Relaxed structures from a DFT study of these cases:
- H2 adsorbed on methylated amorphous SiO2 (a model of SiOCH), with 2.8 Si-CH3 and 1.4 OH per nm², carrying the product of Mo(CO)6 → Mo(CO)5* + CO
- the reaction Mo(CO)5* + H2 → Mo(CO)5(H2) (which leaves the surface) on methylated amorphous SiO2 (a model of SiOCH), with 2.8 Si-CH3 and 1.4 OH per nm², carrying the product of Mo(CO)6 → Mo(CO)5* + CO
- the reaction Mo(CO)5* + H2 → Mo(CO)4(H2)* + CO on methylated amorphous SiO2 (a model of SiOCH), with 2.8 Si-CH3 and 1.4 OH per nm², carrying the product of Mo(CO)6 → Mo(CO)5* + CO

They can include metastable forms and reference structures, such as a clean host or a free molecule. Learned potentials proposed many of the starting structures, and made any amorphous part.

A slab (C9H22MoO61Si29), relaxed in r2SCAN+rVV10 with the first 34 atoms held:
122
Lattice="12.0481 0 0 -0.1842 12.0409 0 0 0 30" pbc="T T F"
H 6.495 8.504 6
H 1.397 2.37 6.221
H 5.891 4.253 6.189
H 11.44 11.547 6.236
O 0.269 11.59 6.618
O 0.771 2.226 6.933
O 8.161 3.645 7.092
H 10.634 4.226 7.212
Si 6.606 3.958 7.436
Si 6.571 8.685 7.449
Si 0.771 0.764 7.654
O 7.192 10.182 7.744
H 2.94 4.14 7.884
Si 9.444 3.98 8.027
O 5.941 2.668 8.148
O 7.549 7.546 8.092
O 5.076 8.57 8.086
O 2.237 0.405 8.21
O 6.488 5.182 8.481
O 9.145 0.083 8.704
O 11.695 0.874 8.784
O 9.067 5.368 8.81
O 3.884 10.753 8.875
O 9.703 2.679 8.951
Si 7.654 6.183 8.968
Si 7.948 10.878 9
Si 3.326 0.06 9.346
Si 10.2 1.178 9.301
Si 4.285 9.267 9.312
O 8.806 9.659 9.647
O 2.968 8.441 9.835
O 6.863 11.426 10.101
O 5.329 9.28 10.562
O 2.308 11.819 10.685
Si 3.017 4.298 9.331
O 3.024 5.893 9.476
O 4.475 1.161 9.663
Si 5.368 2.513 9.671
O 4.383 3.742 9.991
O 1.8 3.598 10.144
O 7.311 6.459 10.517
Si 2.845 7.025 10.584
O 6.537 2.627 10.81
O 10.325 1.083 10.903
Si 9.197 9.483 11.215
O 1.401 6.79 11.284
O 11.727 3.256 11.536
O 10.67 10.038 11.49
O 4.123 7.048 11.598
Si 1.297 3.316 11.66
O 9.026 7.968 11.716
Si 7.088 11.473 11.714
Si 10.468 2.329 11.929
O 9.044 3.155 11.863
Si 4.985 8.398 11.919
Si 7.582 2.416 12.038
Si 7.689 7.082 11.952
Si 1.998 0.301 12.126
O 7.932 0.848 12.059
O 8.159 10.345 12.097
O 1.969 1.931 12.207
O 0.313 11.835 12.333
O 6.421 7.956 12.511
O 1.689 4.573 12.634
Si 1.154 6.115 12.749
O 5.852 11.288 12.749
Si 11.434 10.607 12.792
O 4.045 9.269 12.905
O 8.016 5.959 13.036
O 0.289 9.36 13.279
O 2.735 11.619 13.253
O 10.763 1.813 13.415
O 11.7 6.122 13.361
O 7.08 2.764 13.539
H 9.237 3.905 13.733
O 1.936 7.168 13.727
Si 3.348 10.289 13.944
O 10.418 11.232 13.906
Si 1.135 8.465 14.336
Si 5.976 11.273 14.407
Si 10.337 0.701 14.513
O 9.177 4.278 14.622
Si 8.507 5.771 14.583
H 7.009 9.105 14.583
H 8.244 10.351 14.705
O 8.78 1.001 14.815
O 6.246 0.745 14.932
Si 7.407 1.886 14.916
Si 11.307 6.471 14.947
O 2.284 9.477 14.857
O 9.717 6.808 14.958
C 7.234 10.085 15.008
O 4.496 10.791 14.982
H 6.226 5.486 15.436
O 0.065 7.854 15.376
C 7.105 6.061 15.73
H 6.837 7.12 15.701
O 11.226 0.943 15.829
H 11.454 4.159 15.782
H 0.893 5.075 16.086
C 11.849 5.13 16.076
H 7.207 10.007 16.095
H 11.653 0.212 16.285
C 7.286 2.794 16.499
H 6.399 3.424 16.539
O 3.879 2.384 16.635
H 8.168 3.397 16.698
H 10.092 9.731 16.683
H 7.355 5.816 16.762
C 3.996 1.268 16.858
H 11.527 5.339 17.099
O 0.792 11.117 17.091
C 1.943 11.177 17.081
H 9.858 10.164 17.241
H 7.197 2.047 17.291
Mo 3.947 11.312 17.298
C 4.014 9.295 17.657
O 4.025 8.168 17.857
C 5.905 11.51 17.863
O 6.955 11.644 18.306
C 3.546 11.681 19.169
O 3.304 11.899 20.273

A slab (C9H20MoO61Si29), relaxed in r2SCAN+rVV10 with the first 34 atoms held:
120
Lattice="12.0481 0 0 -0.1842 12.0409 0 0 0 30" pbc="T T F"
H 6.495 8.504 6
H 1.397 2.37 6.221
H 5.891 4.253 6.189
H 11.44 11.547 6.236
O 0.269 11.59 6.618
O 0.771 2.226 6.933
O 8.161 3.645 7.092
H 10.634 4.226 7.212
Si 6.606 3.958 7.436
Si 6.571 8.685 7.449
Si 0.771 0.764 7.654
O 7.192 10.182 7.744
H 2.94 4.14 7.884
Si 9.444 3.98 8.027
O 5.941 2.668 8.148
O 7.549 7.546 8.092
O 5.076 8.57 8.086
O 2.237 0.405 8.21
O 6.488 5.182 8.481
O 9.145 0.083 8.704
O 11.695 0.874 8.784
O 9.067 5.368 8.81
O 3.884 10.753 8.875
O 9.703 2.679 8.951
Si 7.654 6.183 8.968
Si 7.948 10.878 9
Si 3.326 0.06 9.346
Si 10.2 1.178 9.301
Si 4.285 9.267 9.312
O 8.806 9.659 9.647
O 2.968 8.441 9.835
O 6.863 11.426 10.101
O 5.329 9.28 10.562
O 2.308 11.819 10.685
Si 3.019 4.299 9.331
O 3.03 5.894 9.472
O 4.475 1.161 9.662
Si 5.368 2.512 9.67
O 4.385 3.741 9.992
O 1.802 3.602 10.145
O 7.312 6.458 10.517
Si 2.848 7.024 10.581
O 6.539 2.618 10.807
O 10.322 1.084 10.903
Si 9.2 9.483 11.214
O 1.4 6.786 11.275
O 11.728 3.256 11.535
O 10.673 10.041 11.485
O 4.125 7.045 11.596
Si 1.298 3.318 11.661
O 9.029 7.967 11.715
Si 7.087 11.468 11.715
Si 10.466 2.333 11.926
O 9.04 3.154 11.86
Si 4.985 8.397 11.919
Si 7.58 2.413 12.037
Si 7.691 7.081 11.951
Si 2.002 0.301 12.129
O 7.929 0.844 12.076
O 8.16 10.343 12.095
O 1.971 1.932 12.207
O 0.317 11.836 12.341
O 6.422 7.953 12.51
O 1.686 4.576 12.636
Si 1.151 6.121 12.743
O 5.851 11.275 12.748
Si 11.423 10.618 12.793
O 4.04 9.263 12.903
O 8.022 5.956 13.034
O 0.26 9.367 13.302
O 2.747 11.621 13.25
O 10.753 1.825 13.417
O 11.695 6.124 13.352
O 7.072 2.774 13.533
O 1.928 7.18 13.716
H 9.224 3.896 13.757
Si 3.351 10.286 13.945
O 10.383 11.259 13.874
Si 1.125 8.472 14.341
Si 5.978 11.264 14.408
Si 10.317 0.709 14.509
O 9.156 4.274 14.644
Si 8.5 5.775 14.586
H 7.053 9.116 14.564
H 8.263 10.38 14.713
O 6.243 0.743 14.914
O 8.783 1.059 14.873
Si 7.378 1.905 14.918
Si 11.307 6.469 14.94
O 2.279 9.482 14.853
O 9.718 6.801 14.96
C 7.255 10.094 15.005
O 4.504 10.773 14.983
H 6.214 5.507 15.426
O 0.071 7.838 15.384
H 11.472 4.143 15.693
C 7.09 6.087 15.717
H 6.822 7.144 15.666
O 11.27 0.778 15.808
C 11.847 5.103 16.045
H 0.89 5.064 16.081
H 7.219 10.001 16.091
H 11.051 1.374 16.526
C 7.185 2.828 16.487
H 6.267 3.415 16.492
H 8.027 3.48 16.7
O 3.767 2.261 16.765
H 7.327 5.863 16.758
C 3.94 1.146 16.96
H 11.492 5.267 17.065
H 7.106 2.092 17.289
C 2.012 10.894 17.267
O 0.885 10.726 17.372
Mo 4.04 11.199 17.355
C 4.314 9.196 17.672
C 5.984 11.538 17.823
O 4.469 8.076 17.854
O 7.043 11.747 18.221
C 3.723 11.506 19.25
O 3.542 11.69 20.373

A slab (C8H22MoO60Si29), relaxed in r2SCAN+rVV10 with the first 34 atoms held:
120
Lattice="12.0481 0 0 -0.1842 12.0409 0 0 0 30" pbc="T T F"
H 6.495 8.504 6
H 1.397 2.37 6.221
H 5.891 4.253 6.189
H 11.44 11.547 6.236
O 0.269 11.59 6.618
O 0.771 2.226 6.933
O 8.161 3.645 7.092
H 10.634 4.226 7.212
Si 6.606 3.958 7.436
Si 6.571 8.685 7.449
Si 0.771 0.764 7.654
O 7.192 10.182 7.744
H 2.94 4.14 7.884
Si 9.444 3.98 8.027
O 5.941 2.668 8.148
O 7.549 7.546 8.092
O 5.076 8.57 8.086
O 2.237 0.405 8.21
O 6.488 5.182 8.481
O 9.145 0.083 8.704
O 11.695 0.874 8.784
O 9.067 5.368 8.81
O 3.884 10.753 8.875
O 9.703 2.679 8.951
Si 7.654 6.183 8.968
Si 7.948 10.878 9
Si 3.326 0.06 9.346
Si 10.2 1.178 9.301
Si 4.285 9.267 9.312
O 8.806 9.659 9.647
O 2.968 8.441 9.835
O 6.863 11.426 10.101
O 5.329 9.28 10.562
O 2.308 11.819 10.685
Si 3.019 4.298 9.331
O 3.028 5.893 9.471
O 4.475 1.161 9.662
Si 5.369 2.512 9.671
O 4.384 3.74 9.992
O 1.8 3.603 10.147
O 7.312 6.459 10.517
Si 2.85 7.024 10.58
O 6.539 2.622 10.809
O 10.323 1.082 10.904
Si 9.201 9.482 11.212
O 1.404 6.787 11.279
O 11.728 3.254 11.542
O 10.677 10.035 11.477
O 4.129 7.043 11.593
Si 1.299 3.318 11.663
O 9.029 7.967 11.716
Si 7.085 11.466 11.717
Si 10.468 2.327 11.93
O 9.043 3.15 11.864
Si 4.985 8.397 11.918
Si 7.58 2.413 12.04
Si 7.69 7.082 11.952
Si 2.002 0.302 12.127
O 7.925 0.843 12.075
O 8.166 10.346 12.094
O 1.972 1.933 12.208
O 0.315 11.837 12.335
O 6.422 7.956 12.511
O 1.687 4.576 12.638
Si 1.157 6.121 12.746
Si 11.43 10.611 12.783
O 5.853 11.266 12.751
O 4.031 9.259 12.899
O 8.019 5.958 13.036
O 2.743 11.621 13.249
O 0.276 9.362 13.283
O 10.76 1.811 13.419
O 11.701 6.13 13.355
O 7.081 2.776 13.537
H 9.22 3.899 13.749
O 1.936 7.178 13.721
Si 3.351 10.287 13.94
O 10.392 11.241 13.873
Si 1.132 8.473 14.334
Si 5.977 11.264 14.414
Si 10.317 0.69 14.505
O 9.177 4.283 14.634
Si 8.505 5.777 14.586
H 7.021 9.106 14.612
H 8.254 10.354 14.675
O 6.239 0.747 14.906
O 8.784 1.043 14.861
Si 7.384 1.898 14.92
Si 11.307 6.478 14.94
O 2.275 9.492 14.858
O 9.719 6.811 14.957
C 7.253 10.094 15.012
O 4.499 10.774 14.98
H 6.224 5.499 15.438
O 0.071 7.852 15.379
H 11.489 4.157 15.693
C 7.102 6.077 15.728
H 6.833 7.135 15.691
O 11.263 0.749 15.815
H 0.891 5.093 16.106
C 11.848 5.12 16.053
H 7.253 10.043 16.101
H 11.063 1.391 16.498
C 7.219 2.815 16.493
H 6.302 3.403 16.519
H 8.066 3.465 16.691
H 7.346 5.843 16.764
O 3.883 2.264 16.947
H 2.155 11.263 16.97
C 4.012 1.13 17.065
H 11.475 5.276 17.067
H 2.25 10.488 17.121
H 7.155 2.073 17.291
Mo 4.092 11.172 17.366
C 4.452 9.19 17.701
C 5.959 11.525 17.818
O 4.704 8.093 17.919
O 7.048 11.747 18.142
C 3.716 11.422 19.249
O 3.511 11.574 20.376

A slab (C8H22MoO60Si29), relaxed in r2SCAN+rVV10 with the first 34 atoms held:
120
Lattice="12.0481 0 0 -0.1842 12.0409 0 0 0 30" pbc="T T F"
H 6.495 8.504 6
H 1.397 2.37 6.221
H 5.891 4.253 6.189
H 11.44 11.547 6.236
O 0.269 11.59 6.618
O 0.771 2.226 6.933
O 8.161 3.645 7.092
H 10.634 4.226 7.212
Si 6.606 3.958 7.436
Si 6.571 8.685 7.449
Si 0.771 0.764 7.654
O 7.192 10.182 7.744
H 2.94 4.14 7.884
Si 9.444 3.98 8.027
O 5.941 2.668 8.148
O 7.549 7.546 8.092
O 5.076 8.57 8.086
O 2.237 0.405 8.21
O 6.488 5.182 8.481
O 9.145 0.083 8.704
O 11.695 0.874 8.784
O 9.067 5.368 8.81
O 3.884 10.753 8.875
O 9.703 2.679 8.951
Si 7.654 6.183 8.968
Si 7.948 10.878 9
Si 3.326 0.06 9.346
Si 10.2 1.178 9.301
Si 4.285 9.267 9.312
O 8.806 9.659 9.647
O 2.968 8.441 9.835
O 6.863 11.426 10.101
O 5.329 9.28 10.562
O 2.308 11.819 10.685
Si 3.019 4.299 9.331
O 3.029 5.894 9.473
O 4.475 1.161 9.663
Si 5.37 2.512 9.671
O 4.384 3.74 9.992
O 1.8 3.603 10.145
O 7.31 6.46 10.517
Si 2.85 7.024 10.582
O 6.539 2.623 10.81
O 10.322 1.081 10.903
Si 9.199 9.48 11.212
O 1.404 6.788 11.28
O 11.727 3.254 11.538
O 10.677 10.027 11.476
O 4.127 7.046 11.596
Si 1.297 3.319 11.661
O 9.026 7.965 11.716
Si 7.086 11.467 11.717
Si 10.469 2.325 11.928
O 9.046 3.151 11.862
Si 4.985 8.399 11.92
Si 7.582 2.415 12.039
Si 7.687 7.082 11.953
Si 1.993 0.303 12.122
O 7.925 0.845 12.074
O 8.167 10.346 12.095
O 1.968 1.933 12.207
O 0.306 11.839 12.322
O 6.422 7.958 12.513
O 1.686 4.575 12.637
Si 1.155 6.12 12.746
Si 11.433 10.606 12.778
O 5.854 11.27 12.753
O 4.035 9.264 12.902
O 8.015 5.956 13.035
O 2.725 11.617 13.248
O 0.29 9.365 13.276
O 10.763 1.807 13.416
O 11.699 6.13 13.354
O 7.092 2.781 13.539
H 9.227 3.9 13.734
O 1.935 7.174 13.724
Si 3.344 10.289 13.939
O 10.398 11.233 13.872
Si 1.134 8.472 14.334
Si 5.966 11.277 14.416
Si 10.324 0.684 14.5
O 9.189 4.28 14.622
Si 8.506 5.77 14.582
H 6.976 9.106 14.695
H 8.23 10.338 14.692
O 6.243 0.76 14.903
O 8.79 1.03 14.855
Si 7.398 1.899 14.919
Si 11.305 6.48 14.938
O 2.279 9.485 14.862
O 9.716 6.809 14.957
C 7.227 10.109 15.046
O 4.481 10.805 14.975
H 6.229 5.475 15.437
O 0.065 7.857 15.373
H 11.471 4.165 15.718
C 7.104 6.055 15.729
H 6.831 7.112 15.7
O 11.273 0.743 15.808
H 0.895 5.086 16.085
C 11.852 5.128 16.056
H 7.231 10.109 16.137
H 11.086 1.398 16.484
C 7.264 2.805 16.502
H 6.365 3.416 16.546
O 3.916 2.486 16.676
H 8.131 3.429 16.699
H 2.022 11.633 16.666
H 7.354 5.814 16.762
C 3.982 1.354 16.854
H 2.023 10.874 16.903
H 11.505 5.305 17.077
H 7.19 2.054 17.291
Mo 3.889 11.405 17.278
C 3.989 9.425 17.776
C 5.748 11.608 17.852
O 4.06 8.327 18.097
O 6.832 11.747 18.232
C 3.376 11.822 19.098
O 3.27 0.034 20.188

A slab (C9H22MoO61Si29), relaxed in r2SCAN+rVV10 with the first 34 atoms held:
122
Lattice="12.0481 0 0 -0.1842 12.0409 0 0 0 30" pbc="T T F"
H 6.495 8.504 6
H 1.397 2.37 6.221
H 5.891 4.253 6.189
H 11.44 11.547 6.236
O 0.269 11.59 6.618
O 0.771 2.226 6.933
O 8.161 3.645 7.092
H 10.634 4.226 7.212
Si 6.606 3.958 7.436
Si 6.571 8.685 7.449
Si 0.771 0.764 7.654
O 7.192 10.182 7.744
H 2.94 4.14 7.884
Si 9.444 3.98 8.027
O 5.941 2.668 8.148
O 7.549 7.546 8.092
O 5.076 8.57 8.086
O 2.237 0.405 8.21
O 6.488 5.182 8.481
O 9.145 0.083 8.704
O 11.695 0.874 8.784
O 9.067 5.368 8.81
O 3.884 10.753 8.875
O 9.703 2.679 8.951
Si 7.654 6.183 8.968
Si 7.948 10.878 9
Si 3.326 0.06 9.346
Si 10.2 1.178 9.301
Si 4.285 9.267 9.312
O 8.806 9.659 9.647
O 2.968 8.441 9.835
O 6.863 11.426 10.101
O 5.329 9.28 10.562
O 2.308 11.819 10.685
Si 3.017 4.298 9.33
O 3.025 5.893 9.474
O 4.475 1.161 9.663
Si 5.368 2.513 9.67
O 4.383 3.742 9.991
O 1.8 3.597 10.142
O 7.311 6.46 10.517
Si 2.846 7.024 10.582
O 6.538 2.628 10.807
O 10.324 1.084 10.903
Si 9.196 9.485 11.216
O 1.4 6.787 11.28
O 11.727 3.258 11.532
O 10.668 10.042 11.495
O 4.124 7.047 11.597
Si 1.297 3.316 11.659
O 9.027 7.968 11.716
Si 7.087 11.473 11.714
Si 10.467 2.331 11.927
O 9.042 3.156 11.862
Si 4.986 8.397 11.919
Si 7.58 2.418 12.036
Si 7.69 7.081 11.952
Si 1.997 0.3 12.126
O 7.93 0.849 12.059
O 8.157 10.345 12.098
O 1.968 1.93 12.206
O 0.312 11.834 12.336
O 6.422 7.955 12.512
O 1.69 4.572 12.632
Si 1.154 6.114 12.745
Si 11.43 10.611 12.799
O 5.852 11.287 12.752
O 4.046 9.268 12.904
O 8.019 5.958 13.034
O 0.28 9.362 13.29
O 2.735 11.618 13.253
O 10.763 1.82 13.413
O 11.7 6.118 13.358
O 7.071 2.768 13.533
H 9.237 3.902 13.734
O 1.936 7.169 13.72
Si 3.349 10.287 13.943
O 10.417 11.243 13.913
Si 1.133 8.462 14.337
Si 5.974 11.277 14.409
Si 10.331 0.713 14.515
O 9.167 4.271 14.624
Si 8.507 5.768 14.583
H 7.02 9.114 14.601
H 8.246 10.367 14.721
O 8.774 1.015 14.811
O 6.24 0.75 14.93
Si 7.399 1.895 14.912
Si 11.31 6.463 14.947
O 2.285 9.473 14.855
O 9.72 6.799 14.959
C 7.236 10.097 15.021
O 4.495 10.791 14.982
H 6.22 5.5 15.428
O 0.071 7.843 15.379
C 7.103 6.067 15.726
H 6.844 7.128 15.698
O 11.203 0.957 15.84
H 11.448 4.148 15.776
H 0.896 5.054 16.069
C 11.852 5.116 16.069
H 7.202 10.027 16.109
H 11.676 0.238 16.271
C 7.267 2.804 16.494
H 6.379 3.435 16.525
O 3.837 2.4 16.567
H 8.146 3.406 16.702
C 3.956 1.288 16.808
H 7.347 5.818 16.758
O 0.759 11.101 17.047
H 11.541 5.325 17.095
C 1.91 11.18 17.05
H 7.169 2.058 17.286
Mo 3.908 11.34 17.284
C 3.986 9.329 17.672
O 4.001 8.206 17.891
C 5.859 11.55 17.873
O 6.901 11.691 18.331
C 3.481 11.74 19.143
O 3.23 11.978 20.242
H 2.912 6.81 23.205
H 3.647 6.817 23.302

A slab (C9H22MoO61Si29), relaxed in r2SCAN+rVV10 with the first 34 atoms held:
122
Lattice="12.0481 0 0 -0.1842 12.0409 0 0 0 30" pbc="T T F"
H 6.495 8.504 6
H 1.397 2.37 6.221
H 5.891 4.253 6.189
H 11.44 11.547 6.236
O 0.269 11.59 6.618
O 0.771 2.226 6.933
O 8.161 3.645 7.092
H 10.634 4.226 7.212
Si 6.606 3.958 7.436
Si 6.571 8.685 7.449
Si 0.771 0.764 7.654
O 7.192 10.182 7.744
H 2.94 4.14 7.884
Si 9.444 3.98 8.027
O 5.941 2.668 8.148
O 7.549 7.546 8.092
O 5.076 8.57 8.086
O 2.237 0.405 8.21
O 6.488 5.182 8.481
O 9.145 0.083 8.704
O 11.695 0.874 8.784
O 9.067 5.368 8.81
O 3.884 10.753 8.875
O 9.703 2.679 8.951
Si 7.654 6.183 8.968
Si 7.948 10.878 9
Si 3.326 0.06 9.346
Si 10.2 1.178 9.301
Si 4.285 9.267 9.312
O 8.806 9.659 9.647
O 2.968 8.441 9.835
O 6.863 11.426 10.101
O 5.329 9.28 10.562
O 2.308 11.819 10.685
Si 3.018 4.298 9.33
O 3.026 5.893 9.474
O 4.475 1.161 9.663
Si 5.368 2.514 9.67
O 4.383 3.742 9.991
O 1.801 3.597 10.141
O 7.311 6.46 10.517
Si 2.846 7.024 10.582
O 6.538 2.628 10.806
O 10.323 1.084 10.903
Si 9.196 9.485 11.216
O 1.4 6.787 11.278
O 11.727 3.258 11.53
O 10.667 10.042 11.498
O 4.124 7.047 11.597
Si 1.297 3.316 11.658
O 9.027 7.968 11.716
Si 7.086 11.473 11.715
Si 10.467 2.333 11.925
O 9.042 3.157 11.86
Si 4.986 8.397 11.919
Si 7.58 2.418 12.035
Si 7.69 7.081 11.952
Si 1.996 0.3 12.126
O 7.929 0.85 12.059
O 8.157 10.346 12.099
O 1.967 1.93 12.206
O 0.311 11.834 12.336
O 6.422 7.955 12.512
O 1.69 4.572 12.631
Si 1.153 6.114 12.744
Si 11.429 10.612 12.802
O 5.852 11.287 12.752
O 4.047 9.268 12.905
O 8.02 5.958 13.034
O 0.278 9.363 13.295
O 2.733 11.616 13.252
O 10.762 1.823 13.412
O 11.7 6.118 13.357
O 7.071 2.772 13.531
H 9.237 3.901 13.732
O 1.935 7.169 13.719
Si 3.348 10.286 13.943
O 10.416 11.246 13.915
Si 1.132 8.461 14.338
Si 5.972 11.279 14.409
Si 10.33 0.717 14.514
O 9.169 4.269 14.622
Si 8.508 5.766 14.582
H 7.016 9.115 14.617
H 8.243 10.369 14.725
O 8.772 1.018 14.811
O 6.238 0.753 14.926
Si 7.397 1.898 14.911
Si 11.311 6.459 14.947
O 2.287 9.47 14.855
O 9.722 6.796 14.961
C 7.233 10.102 15.028
O 4.493 10.793 14.982
H 6.223 5.491 15.427
O 0.072 7.838 15.381
C 7.102 6.064 15.723
H 6.838 7.123 15.692
O 11.204 0.966 15.838
H 11.456 4.14 15.76
H 0.897 5.052 16.073
C 11.854 5.108 16.064
H 7.199 10.042 16.117
H 11.666 0.245 16.277
O 3.819 2.423 16.452
C 7.263 2.806 16.493
H 6.369 3.427 16.528
C 3.928 1.32 16.734
H 8.137 3.418 16.696
H 7.347 5.819 16.757
O 0.734 11.088 17.015
C 1.883 11.197 17.017
H 11.533 5.305 17.089
H 7.178 2.06 17.285
Mo 3.876 11.384 17.266
C 3.95 9.385 17.708
H 0.776 2.169 17.829
C 5.822 11.594 17.873
O 3.965 8.267 17.951
O 6.857 11.726 18.347
H 1.185 2.042 18.437
C 3.424 11.835 19.106
O 3.339 0.07 20.192

A slab (C9H20MoO61Si29), relaxed in r2SCAN+rVV10 with the first 34 atoms held:
120
Lattice="12.0481 0 0 -0.1842 12.0409 0 0 0 30" pbc="T T F"
H 6.495 8.504 6
H 1.397 2.37 6.221
H 5.891 4.253 6.189
H 11.44 11.547 6.236
O 0.269 11.59 6.618
O 0.771 2.226 6.933
O 8.161 3.645 7.092
H 10.634 4.226 7.212
Si 6.606 3.958 7.436
Si 6.571 8.685 7.449
Si 0.771 0.764 7.654
O 7.192 10.182 7.744
H 2.94 4.14 7.884
Si 9.444 3.98 8.027
O 5.941 2.668 8.148
O 7.549 7.546 8.092
O 5.076 8.57 8.086
O 2.237 0.405 8.21
O 6.488 5.182 8.481
O 9.145 0.083 8.704
O 11.695 0.874 8.784
O 9.067 5.368 8.81
O 3.884 10.753 8.875
O 9.703 2.679 8.951
Si 7.654 6.183 8.968
Si 7.948 10.878 9
Si 3.326 0.06 9.346
Si 10.2 1.178 9.301
Si 4.285 9.267 9.312
O 8.806 9.659 9.647
O 2.968 8.441 9.835
O 6.863 11.426 10.101
O 5.329 9.28 10.562
O 2.308 11.819 10.685
Si 3.017 4.298 9.33
O 3.025 5.893 9.475
O 4.475 1.161 9.663
Si 5.368 2.514 9.67
O 4.383 3.742 9.991
O 1.8 3.597 10.142
O 7.311 6.46 10.516
Si 2.846 7.025 10.583
O 6.538 2.628 10.807
O 10.324 1.084 10.903
Si 9.196 9.485 11.216
O 1.4 6.788 11.28
O 11.727 3.257 11.532
O 10.668 10.042 11.495
O 4.124 7.047 11.597
Si 1.297 3.316 11.659
O 9.027 7.968 11.716
Si 7.087 11.473 11.714
Si 10.468 2.331 11.927
O 9.043 3.156 11.862
Si 4.986 8.397 11.919
Si 7.58 2.418 12.036
Si 7.69 7.082 11.952
Si 1.997 0.3 12.126
O 7.93 0.85 12.058
O 8.158 10.346 12.098
O 1.968 1.93 12.206
O 0.312 11.834 12.336
O 6.422 7.955 12.512
O 1.69 4.572 12.632
Si 1.154 6.114 12.746
Si 11.431 10.61 12.798
O 5.853 11.288 12.752
O 4.046 9.268 12.904
O 8.018 5.958 13.034
O 0.282 9.361 13.288
O 2.735 11.618 13.253
O 10.764 1.819 13.413
O 11.7 6.119 13.359
O 7.072 2.768 13.534
H 9.237 3.902 13.731
O 1.936 7.168 13.721
Si 3.349 10.287 13.943
O 10.418 11.241 13.913
Si 1.133 8.463 14.336
Si 5.974 11.277 14.41
Si 10.332 0.712 14.514
O 9.171 4.271 14.621
Si 8.507 5.767 14.582
H 7.016 9.112 14.606
H 8.245 10.364 14.716
O 8.774 1.012 14.81
O 6.24 0.75 14.93
Si 7.4 1.893 14.912
Si 11.309 6.464 14.947
O 2.285 9.473 14.855
O 9.72 6.799 14.959
C 7.236 10.097 15.021
O 4.495 10.791 14.982
H 6.225 5.486 15.43
O 0.07 7.844 15.378
C 7.103 6.061 15.725
H 6.835 7.12 15.693
O 11.204 0.957 15.839
H 11.446 4.151 15.781
H 0.896 5.055 16.068
C 11.853 5.119 16.07
H 7.206 10.03 16.11
H 11.674 0.238 16.273
C 7.273 2.8 16.496
H 6.381 3.424 16.536
O 3.842 2.401 16.568
H 8.15 3.409 16.697
C 3.957 1.289 16.813
H 7.35 5.818 16.758
O 0.759 11.104 17.05
C 1.91 11.183 17.049
H 11.544 5.331 17.096
H 7.189 2.053 17.287
Mo 3.908 11.34 17.284
C 3.981 9.329 17.676
O 3.995 8.206 17.892
C 5.859 11.548 17.873
O 6.9 11.687 18.334
C 3.482 11.736 19.144
O 3.23 11.973 20.243
